Relaxed structures from a DFT study of the gas-phase oxygen transfer WO2Cl2 + CO → WOCl2 + CO2

They can include metastable forms and fragments. Learned potentials proposed many of the starting structures.

A free molecule (2 Cl, 1 O and 1 W atoms, triplet), relaxed in ωB97X-D3(BJ):
4
pbc="F F F"
W 0.103 -0.041 -0.076
Cl 0.524 0.999 1.902
Cl -2.017 -0.404 -0.813
O 1.39 -0.555 -1.013

A free molecule (2 Cl, 1 O and 1 W atoms, singlet), relaxed in ωB97X-D3(BJ):
4
pbc="F F F"
W 0.051 0.049 0.013
Cl -2.04 0.636 0.579
Cl 0.757 -1.871 -0.908
O 1.232 1.186 0.317

The products' complex (1 C, 2 Cl, 3 O and 1 W atoms, singlet), relaxed in ωB97X-D3(BJ):
7
pbc="F F F"
W -0.079 0.39 -0.587
Cl -1.01 2.236 0.26
Cl -1.497 -0.55 -2.083
O 1.429 0.709 -1.226
O 0.069 -1.463 0.192
C 0.382 -0.635 1.151
O 0.706 -0.686 2.292
